Relaxed structures from a DFT study of Ru on Al's site at the antiphase boundary on (110) in IrAl (Pm-3m)

They can include metastable forms and reference structures, such as a clean host or a free molecule. Learned potentials proposed many of the starting structures, and made any amorphous part.

A guest at one site (Al65Ir66Ru, net moment 1.8 μB), relaxed in r2SCAN:
132
Lattice="0 8.4674 0 -8.9811 0 0 -1.4968 0.7234 23.4705" pbc="T T T"
Ir -8.978 1.73 0.927
Ir -5.985 1.731 0.926
Ir -2.991 1.73 0.926
Al -7.481 3.848 0.935
Al -4.487 3.848 0.934
Al -1.494 3.847 0.935
Ir -8.978 5.965 0.927
Ir -5.984 5.965 0.926
Ir -2.991 5.965 0.927
Al -7.481 8.081 0.936
Al -4.487 8.081 0.935
Al -1.494 8.081 0.935
Ir -8.978 3.844 3.033
Ir -5.985 3.844 3.032
Ir -2.991 3.844 3.032
Ir -8.979 8.075 3.036
Ir -5.984 8.077 3.034
Ir -2.992 8.077 3.034
Al -7.481 1.725 3.055
Al -4.488 1.726 3.053
Al -1.495 1.725 3.055
Al -7.482 5.96 3.057
Al -4.488 5.96 3.056
Al -1.495 5.959 3.058
Ir -8.979 1.717 5.136
Ir -5.983 1.719 5.139
Ir -2.994 1.718 5.139
Ir -8.979 5.951 5.147
Ir -5.985 5.953 5.141
Ir -2.992 5.953 5.142
Al -7.481 3.834 5.175
Al -4.488 3.835 5.175
Al -1.496 3.834 5.175
Al -7.48 8.068 5.179
Al -4.488 8.067 5.183
Al -1.497 8.068 5.179
Ir -8.979 3.809 7.233
Ir -5.983 3.819 7.238
Ir -2.995 3.82 7.238
Ir -8.979 8.064 7.243
Ir -5.988 8.053 7.246
Ir -2.99 8.053 7.246
Al -7.469 1.709 7.302
Al -4.488 1.704 7.322
Al -1.508 1.709 7.3
Al -7.483 5.939 7.314
Al -4.488 5.942 7.317
Al -1.494 5.939 7.313
Ir -8.982 1.677 9.319
Ir -5.994 1.588 9.369
Ir -2.982 1.589 9.368
Al -4.488 3.744 9.441
Al -7.461 3.768 9.438
Al -1.516 3.77 9.437
Ir -8.979 5.821 9.355
Ir -5.985 5.83 9.36
Ir -2.991 5.83 9.36
Al -7.491 7.973 9.45
Al -1.487 7.973 9.45
Al -4.487 7.984 9.456
Ru -8.972 0.404 11.516
Al -5.998 0.452 11.658
Al -2.972 0.453 11.657
Ir -7.486 2.611 11.736
Ir -4.487 2.611 11.738
Ir -1.483 2.612 11.731
Al -8.975 4.683 11.652
Al -5.969 4.681 11.65
Al -3.003 4.681 11.651
Ir -4.484 6.843 11.746
Ir -7.455 6.796 11.785
Ir -1.512 6.797 11.783
Al -8.977 2.466 13.781
Al -5.984 2.486 13.789
Al -2.988 2.486 13.786
Al -8.976 6.718 13.812
Al -5.97 6.715 13.806
Al -3.001 6.714 13.805
Ir -7.473 4.604 13.858
Ir -4.485 4.6 13.868
Ir -1.499 4.603 13.858
Ir -7.475 8.834 13.863
Ir -4.486 8.844 13.861
Ir -1.496 8.834 13.86
Al -8.976 4.587 15.918
Al -5.984 4.587 15.927
Al -2.987 4.587 15.927
Al -8.977 8.823 15.923
Al -5.986 8.822 15.924
Al -2.985 8.822 15.922
Ir -7.48 2.475 15.959
Ir -4.485 2.47 15.964
Ir -1.491 2.475 15.959
Ir -7.478 6.699 15.971
Ir -4.485 6.704 15.968
Ir -1.493 6.699 15.97
Al -8.977 2.464 18.046
Al -5.983 2.464 18.046
Al -2.988 2.464 18.046
Al -8.977 6.697 18.05
Ir -7.48 4.578 18.071
Ir -4.486 4.579 18.07
Ir -1.492 4.578 18.071
Al -5.983 6.697 18.052
Al -2.989 6.697 18.052
Ir -7.479 8.815 18.068
Ir -4.485 8.813 18.068
Ir -1.492 8.815 18.068
Ir -7.48 2.459 20.177
Ir -4.487 2.459 20.176
Ir -1.493 2.459 20.177
Al -8.977 4.576 20.168
Al -5.983 4.576 20.168
Al -2.99 4.576 20.168
Ir -7.48 6.693 20.178
Ir -4.487 6.693 20.178
Ir -1.493 6.693 20.178
Al -8.977 8.811 20.168
Al -5.983 8.811 20.167
Al -2.99 8.811 20.168
Al -8.978 2.457 22.286
Al -5.984 2.457 22.286
Al -2.991 2.456 22.286
Ir -7.481 4.574 22.287
Ir -4.487 4.573 22.287
Ir -1.493 4.574 22.287
Al -8.978 6.691 22.288
Al -5.984 6.691 22.287
Al -2.991 6.691 22.288
Ir -7.481 8.808 22.287
Ir -4.487 8.807 22.287
Ir -1.493 8.808 22.287

A guest at one site (Al65Ir66Ru, net moment 1.6 μB), relaxed in r2SCAN:
132
Lattice="0 8.4674 0 -8.9811 0 0 -1.4968 0.7234 23.4705" pbc="T T T"
Ir -8.978 1.731 0.928
Ir -5.984 1.731 0.927
Ir -2.99 1.73 0.927
Al -7.481 3.847 0.936
Al -4.487 3.847 0.935
Al -1.494 3.847 0.935
Ir -8.978 5.965 0.928
Ir -5.984 5.965 0.928
Ir -2.99 5.964 0.927
Al -7.481 8.081 0.937
Al -4.487 8.081 0.936
Al -1.494 8.081 0.937
Ir -8.978 3.846 3.034
Ir -5.985 3.845 3.032
Ir -2.99 3.845 3.032
Ir -8.978 8.079 3.034
Ir -5.984 8.079 3.034
Ir -2.991 8.079 3.034
Al -7.481 1.727 3.057
Al -4.487 1.727 3.056
Al -1.494 1.727 3.057
Al -7.482 5.961 3.057
Al -4.487 5.961 3.056
Al -1.493 5.961 3.057
Ir -8.978 1.721 5.141
Ir -5.984 1.721 5.138
Ir -2.991 1.721 5.139
Ir -8.978 5.956 5.143
Ir -5.985 5.954 5.138
Ir -2.99 5.955 5.139
Al -7.481 3.837 5.177
Al -4.487 3.837 5.174
Al -1.494 3.837 5.177
Al -7.482 8.071 5.179
Al -4.487 8.071 5.179
Al -1.494 8.071 5.18
Ir -8.978 3.819 7.241
Ir -5.984 3.82 7.234
Ir -2.991 3.82 7.235
Ir -8.978 8.055 7.247
Ir -5.984 8.057 7.239
Ir -2.991 8.057 7.24
Al -7.482 1.706 7.311
Al -4.487 1.709 7.318
Al -1.493 1.706 7.312
Al -7.482 5.942 7.318
Al -4.486 5.943 7.303
Al -1.493 5.942 7.318
Ir -8.979 1.594 9.367
Ir -6.003 1.598 9.364
Ir -2.973 1.599 9.366
Al -4.487 3.742 9.438
Al -7.471 3.758 9.428
Al -1.504 3.759 9.427
Ir -8.978 5.82 9.375
Ir -5.973 5.831 9.351
Ir -2.999 5.833 9.352
Al -4.488 7.991 9.432
Al -7.483 7.979 9.451
Al -1.491 7.98 9.452
Al -5.978 0.447 11.643
Al -2.994 0.446 11.644
Al -5.966 4.706 11.635
Al -3.006 4.706 11.636
Al -8.976 0.465 11.675
Ir -7.414 2.623 11.699
Ir -1.552 2.622 11.696
Al -8.976 4.687 11.661
Ir -7.476 6.846 11.737
Ir -1.494 6.846 11.736
Ir -4.488 6.851 11.73
Ir -4.486 2.613 11.751
Ru -8.978 2.482 13.717
Al -5.971 2.478 13.802
Al -3.001 2.478 13.801
Ir -7.445 4.611 13.844
Ir -1.529 4.611 13.843
Al -8.977 6.71 13.788
Al -5.975 6.716 13.789
Al -2.998 6.716 13.787
Ir -4.487 4.615 13.862
Ir -7.454 8.817 13.866
Ir -4.486 8.829 13.865
Ir -1.518 8.816 13.866
Al -8.978 4.56 15.897
Al -5.984 4.588 15.934
Al -2.99 4.588 15.933
Al -8.977 8.828 15.918
Al -5.98 8.809 15.937
Al -2.993 8.809 15.937
Ir -7.457 2.459 15.971
Ir -4.487 2.468 15.973
Ir -1.518 2.459 15.97
Ir -7.481 6.695 15.966
Ir -4.487 6.699 15.971
Ir -1.492 6.695 15.966
Al -8.978 2.459 18.044
Al -8.977 6.691 18.045
Al -5.985 2.459 18.057
Al -2.988 2.459 18.056
Ir -7.483 4.579 18.074
Ir -4.487 4.576 18.075
Ir -1.49 4.579 18.074
Al -5.987 6.692 18.051
Al -2.986 6.692 18.051
Ir -7.482 8.804 18.077
Ir -4.487 8.807 18.077
Ir -1.491 8.804 18.077
Ir -7.481 2.456 20.18
Ir -4.487 2.456 20.18
Ir -1.492 2.456 20.18
Al -8.977 4.573 20.17
Al -5.986 4.574 20.169
Al -2.988 4.574 20.169
Ir -7.482 6.69 20.182
Ir -4.487 6.689 20.18
Ir -1.492 6.69 20.182
Al -8.978 8.807 20.171
Al -5.985 8.806 20.172
Al -2.988 8.806 20.172
Al -8.978 2.455 22.289
Al -5.984 2.455 22.289
Al -2.99 2.455 22.289
Ir -7.481 4.572 22.289
Ir -4.487 4.572 22.288
Ir -1.493 4.572 22.29
Al -8.978 6.689 22.289
Al -5.984 6.689 22.288
Al -2.99 6.689 22.289
Ir -7.481 8.806 22.29
Ir -4.487 8.806 22.289
Ir -1.493 8.806 22.291

A guest at one site (Al65Ir66Ru), relaxed in r2SCAN:
132
Lattice="0 8.4674 0 -8.9811 0 0 -1.4968 0.7234 23.4705" pbc="T T T"
Ir -8.978 1.731 0.931
Ir -5.984 1.731 0.93
Ir -2.991 1.73 0.929
Al -7.481 3.847 0.938
Al -4.487 3.847 0.937
Al -1.494 3.847 0.937
Ir -8.978 5.965 0.931
Ir -5.984 5.965 0.931
Ir -2.991 5.965 0.929
Al -7.481 8.081 0.939
Al -4.488 8.081 0.939
Al -1.493 8.081 0.939
Ir -8.979 3.845 3.036
Ir -5.985 3.845 3.036
Ir -2.991 3.844 3.035
Ir -8.978 8.079 3.036
Ir -5.985 8.078 3.036
Ir -2.991 8.078 3.036
Al -7.482 1.727 3.057
Al -4.488 1.727 3.057
Al -1.494 1.727 3.057
Al -7.482 5.96 3.058
Al -4.488 5.96 3.058
Al -1.494 5.96 3.058
Ir -8.979 1.721 5.141
Ir -5.985 1.72 5.14
Ir -2.991 1.72 5.14
Ir -8.979 5.954 5.142
Ir -5.985 5.954 5.141
Ir -2.991 5.953 5.142
Al -7.482 3.836 5.18
Al -4.488 3.836 5.18
Al -1.494 3.836 5.18
Al -7.482 8.069 5.179
Al -4.488 8.069 5.179
Al -1.494 8.069 5.179
Ir -8.979 3.821 7.242
Ir -5.986 3.819 7.24
Ir -2.99 3.819 7.24
Ir -8.979 8.053 7.24
Ir -5.986 8.052 7.239
Ir -2.991 8.053 7.239
Al -7.482 1.708 7.314
Al -4.488 1.707 7.31
Al -1.494 1.707 7.314
Al -7.483 5.941 7.316
Al -4.488 5.94 7.313
Al -1.493 5.941 7.317
Ir -8.978 1.589 9.361
Ir -5.983 1.591 9.355
Ir -2.993 1.591 9.357
Al -7.483 3.744 9.45
Al -4.488 3.746 9.441
Al -1.493 3.745 9.45
Ir -8.978 5.824 9.37
Ir -5.985 5.821 9.359
Ir -2.99 5.822 9.36
Al -7.48 7.98 9.443
Al -4.488 7.977 9.439
Al -1.496 7.98 9.443
Al -8.976 0.45 11.643
Al -5.976 0.455 11.638
Al -2.995 0.454 11.639
Al -5.99 4.686 11.648
Al -2.982 4.686 11.649
Ir -7.484 2.61 11.731
Ir -4.486 2.61 11.724
Ir -1.487 2.61 11.731
Al -8.977 4.688 11.66
Ir -7.476 6.845 11.727
Ir -4.487 6.84 11.727
Ir -1.493 6.845 11.727
Al -8.977 2.475 13.8
Al -5.978 2.491 13.774
Al -2.994 2.49 13.773
Ir -7.476 4.612 13.848
Ir -4.485 4.609 13.846
Ir -1.495 4.611 13.846
Al -8.976 6.735 13.798
Al -5.978 6.715 13.778
Al -2.994 6.715 13.777
Ir -7.457 8.839 13.829
Ir -1.512 8.838 13.829
Ir -4.486 8.84 13.855
Ir -7.445 2.497 15.947
Ir -1.528 2.497 15.946
Al -8.977 4.584 15.921
Al -5.968 4.589 15.921
Al -3.004 4.589 15.921
Ru -8.976 8.828 15.935
Al -6.008 8.821 15.926
Al -2.963 8.821 15.926
Ir -4.486 2.472 15.959
Ir -7.455 6.678 15.954
Ir -4.485 6.704 15.959
Ir -1.516 6.678 15.952
Al -8.977 2.425 18.009
Al -8.977 6.719 18.021
Al -5.982 2.465 18.052
Al -2.991 2.465 18.052
Ir -7.483 4.575 18.077
Ir -4.486 4.576 18.077
Ir -1.489 4.575 18.077
Al -5.981 6.686 18.053
Al -2.991 6.686 18.053
Ir -7.446 8.804 18.106
Ir -4.486 8.81 18.074
Ir -1.526 8.804 18.106
Ir -7.483 2.461 20.185
Ir -4.486 2.46 20.184
Ir -1.49 2.462 20.184
Al -8.977 4.573 20.164
Al -5.988 4.573 20.171
Al -2.985 4.573 20.171
Ir -7.481 6.684 20.188
Ir -4.487 6.686 20.185
Ir -1.492 6.684 20.189
Al -8.977 8.806 20.174
Al -5.975 8.807 20.184
Al -2.997 8.807 20.183
Al -8.978 2.456 22.288
Al -5.986 2.457 22.288
Al -2.988 2.457 22.288
Ir -7.482 4.572 22.294
Ir -4.487 4.572 22.292
Ir -1.492 4.572 22.294
Al -8.978 6.688 22.289
Al -5.986 6.688 22.289
Al -2.988 6.688 22.289
Ir -7.481 8.806 22.295
Ir -4.487 8.806 22.294
Ir -1.493 8.806 22.295

A guest at one site (Al65Ir66Ru), relaxed in r2SCAN:
132
Lattice="0 8.4674 0 -8.9811 0 0 -1.4968 0.7234 23.4705" pbc="T T T"
Ir -8.976 1.734 0.937
Ir -5.986 1.734 0.937
Ir -2.99 1.733 0.936
Al -7.481 3.846 0.933
Al -4.492 3.846 0.94
Al -1.489 3.846 0.94
Ir -8.976 5.958 0.94
Ir -5.986 5.959 0.939
Ir -2.991 5.96 0.937
Al -7.481 8.079 0.944
Al -4.481 8.08 0.95
Al -1.5 8.08 0.948
Ir -8.977 3.844 3.042
Ir -5.986 3.843 3.042
Ir -2.991 3.844 3.04
Ir -8.979 8.078 3.043
Ir -5.984 8.077 3.043
Ir -2.991 8.078 3.042
Al -7.482 1.726 3.059
Al -4.49 1.727 3.059
Al -1.492 1.727 3.059
Al -7.482 5.959 3.06
Al -4.49 5.958 3.06
Al -1.492 5.958 3.06
Ir -8.979 1.719 5.146
Ir -5.985 1.719 5.146
Ir -2.992 1.719 5.144
Ir -8.979 5.953 5.147
Ir -5.985 5.953 5.146
Ir -2.992 5.953 5.145
Al -7.482 3.835 5.183
Al -4.488 3.835 5.182
Al -1.495 3.835 5.182
Al -7.482 8.069 5.183
Al -4.489 8.069 5.184
Al -1.494 8.069 5.184
Ir -8.979 3.818 7.244
Ir -5.985 3.818 7.244
Ir -2.992 3.818 7.243
Ir -8.979 8.052 7.245
Ir -5.985 8.052 7.244
Ir -2.991 8.052 7.244
Al -7.482 1.706 7.317
Al -4.488 1.706 7.316
Al -1.494 1.706 7.316
Al -7.482 5.94 7.317
Al -4.488 5.94 7.317
Al -1.495 5.94 7.317
Ir -8.979 1.588 9.364
Ir -5.985 1.588 9.363
Ir -2.99 1.588 9.363
Al -7.482 3.744 9.448
Al -4.488 3.743 9.448
Al -1.495 3.744 9.448
Ir -8.979 5.821 9.364
Ir -5.984 5.821 9.363
Ir -2.991 5.821 9.363
Al -7.481 7.977 9.448
Al -4.488 7.977 9.447
Al -1.494 7.977 9.449
Al -2.989 0.45 11.649
Al -5.983 0.45 11.649
Al -8.977 0.45 11.65
Ir -7.48 2.607 11.734
Ir -4.487 2.605 11.735
Ir -1.493 2.607 11.733
Al -8.977 4.685 11.653
Al -5.982 4.684 11.652
Al -2.99 4.685 11.652
Ir -7.479 6.839 11.734
Ir -4.487 6.839 11.734
Ir -1.492 6.839 11.734
Al -8.977 2.488 13.783
Al -5.985 2.489 13.783
Al -2.987 2.488 13.783
Al -8.977 6.72 13.783
Al -5.985 6.72 13.783
Al -2.987 6.719 13.783
Ir -4.486 8.842 13.85
Ir -1.492 8.843 13.85
Ir -7.48 4.609 13.852
Ir -4.485 4.608 13.853
Ir -1.49 4.609 13.852
Ir -7.479 8.843 13.85
Ir -7.482 2.477 15.948
Ir -4.485 2.476 15.949
Ir -1.49 2.477 15.948
Al -8.976 4.592 15.924
Al -5.987 4.591 15.917
Al -2.984 4.591 15.917
Ir -7.481 6.704 15.949
Ir -4.486 6.703 15.95
Ir -1.491 6.704 15.948
Al -8.976 8.825 15.912
Al -5.975 8.825 15.909
Al -2.996 8.825 15.908
Al -5.978 2.469 18.035
Al -2.994 2.469 18.035
Al -5.979 6.693 18.037
Al -2.993 6.693 18.037
Ir -7.45 8.814 18.028
Ir -1.521 8.814 18.028
Al -8.976 2.44 18.068
Ir -7.481 4.581 18.054
Ir -4.486 4.58 18.055
Ir -1.491 4.581 18.053
Al -8.976 6.724 18.071
Ir -4.486 8.813 18.064
Ir -7.446 2.489 20.17
Ir -4.487 2.458 20.175
Ir -1.528 2.489 20.169
Al -8.977 4.574 20.167
Al -5.97 4.575 20.166
Al -3.003 4.575 20.167
Ir -7.449 6.66 20.177
Ir -4.486 6.691 20.176
Ir -1.524 6.659 20.176
Ru -8.977 8.811 20.167
Al -6.016 8.808 20.167
Al -2.956 8.808 20.168
Al -8.978 2.422 22.253
Al -5.981 2.459 22.293
Al -2.993 2.459 22.293
Ir -7.483 4.57 22.301
Ir -4.487 4.571 22.298
Ir -1.49 4.57 22.3
Al -8.978 6.715 22.26
Al -5.98 6.682 22.295
Al -2.993 6.682 22.295
Ir -7.449 8.801 22.326
Ir -4.487 8.805 22.29
Ir -1.525 8.801 22.327

A guest at one site (Al65Ir66Ru), relaxed in r2SCAN:
132
Lattice="0 8.4674 0 -8.9811 0 0 -1.4968 0.7234 23.4705" pbc="T T T"
Ir -2.99 1.731 0.93
Al -7.481 3.817 0.905
Al -4.484 3.851 0.942
Al -1.497 3.851 0.942
Ir -8.976 5.963 0.941
Ir -5.987 5.963 0.942
Ir -2.991 5.964 0.939
Al -7.481 8.107 0.91
Al -4.483 8.075 0.945
Al -1.498 8.075 0.945
Ir -9.008 1.728 0.967
Ir -5.954 1.728 0.967
Ir -8.977 3.847 3.045
Ir -5.986 3.847 3.045
Ir -2.991 3.847 3.044
Ir -8.977 8.072 3.047
Ir -5.986 8.073 3.047
Ir -2.991 8.074 3.045
Al -7.482 1.725 3.067
Al -4.481 1.726 3.071
Al -1.501 1.725 3.07
Al -7.481 5.958 3.055
Al -4.493 5.959 3.062
Al -1.489 5.959 3.062
Ir -8.977 5.952 5.15
Ir -5.987 5.951 5.15
Ir -2.992 5.952 5.148
Ir -8.979 1.718 5.151
Ir -5.985 1.718 5.151
Ir -2.991 1.718 5.15
Al -7.482 3.834 5.182
Al -4.49 3.835 5.182
Al -1.492 3.835 5.182
Al -7.482 8.067 5.183
Al -4.49 8.066 5.183
Al -1.492 8.066 5.183
Ir -8.979 3.817 7.247
Ir -5.985 3.817 7.247
Ir -2.991 3.817 7.246
Ir -8.979 8.05 7.248
Ir -5.985 8.05 7.248
Ir -2.992 8.051 7.246
Al -7.482 1.705 7.32
Al -4.488 1.705 7.319
Al -1.494 1.705 7.32
Al -7.482 5.938 7.318
Al -4.488 5.938 7.318
Al -1.494 5.938 7.317
Ir -8.978 1.586 9.367
Ir -5.984 1.586 9.366
Ir -2.991 1.586 9.367
Al -7.481 3.742 9.448
Al -4.488 3.743 9.448
Al -1.495 3.742 9.449
Ir -8.979 5.82 9.365
Ir -5.984 5.821 9.366
Ir -2.989 5.82 9.365
Al -7.481 7.975 9.449
Al -4.488 7.975 9.449
Al -1.495 7.976 9.449
Al -8.977 0.448 11.654
Al -5.982 0.449 11.653
Al -2.989 0.448 11.654
Ir -7.48 2.605 11.734
Ir -4.486 2.604 11.735
Ir -1.493 2.605 11.736
Al -8.977 4.683 11.653
Al -5.982 4.682 11.653
Al -2.989 4.683 11.652
Ir -7.479 6.838 11.736
Ir -4.488 6.838 11.737
Ir -1.493 6.837 11.735
Al -8.976 2.486 13.781
Al -5.983 2.486 13.781
Al -2.989 2.486 13.782
Al -8.977 6.72 13.783
Al -5.983 6.72 13.785
Al -2.989 6.72 13.784
Ir -7.479 4.608 13.854
Ir -4.485 4.607 13.856
Ir -1.492 4.608 13.854
Ir -7.479 8.841 13.854
Ir -4.486 8.841 13.856
Ir -1.492 8.841 13.854
Al -8.976 4.591 15.919
Al -5.985 4.592 15.919
Al -2.987 4.592 15.919
Al -8.976 8.824 15.919
Al -5.985 8.823 15.919
Al -2.987 8.823 15.919
Ir -7.479 2.473 15.95
Ir -4.486 2.472 15.952
Ir -1.492 2.473 15.95
Ir -7.481 6.706 15.952
Ir -4.485 6.706 15.954
Ir -1.49 6.706 15.952
Al -8.976 2.466 18.034
Al -5.976 2.465 18.032
Al -2.996 2.465 18.031
Al -8.977 6.699 18.047
Al -5.988 6.699 18.039
Al -2.984 6.699 18.039
Ir -7.481 4.586 18.055
Ir -4.486 4.584 18.057
Ir -1.491 4.585 18.055
Ir -7.482 8.811 18.056
Ir -4.486 8.811 18.058
Ir -1.491 8.811 18.057
Ir -7.45 2.463 20.134
Ir -1.523 2.463 20.135
Ir -4.487 2.46 20.172
Al -8.977 4.551 20.192
Al -5.979 4.583 20.157
Al -2.994 4.583 20.157
Ir -7.483 6.695 20.161
Ir -4.486 6.694 20.163
Ir -1.49 6.695 20.16
Al -8.977 8.841 20.197
Al -5.98 8.807 20.159
Al -2.993 8.807 20.159
Ru -8.977 2.457 22.286
Al -6.019 2.457 22.286
Al -2.955 2.457 22.286
Ir -7.448 4.607 22.283
Ir -4.487 4.574 22.286
Ir -1.527 4.607 22.282
Al -8.977 6.691 22.286
Al -5.97 6.691 22.286
Al -3.004 6.691 22.287
Ir -7.447 8.775 22.291
Ir -4.487 8.807 22.286
Ir -1.526 8.774 22.289
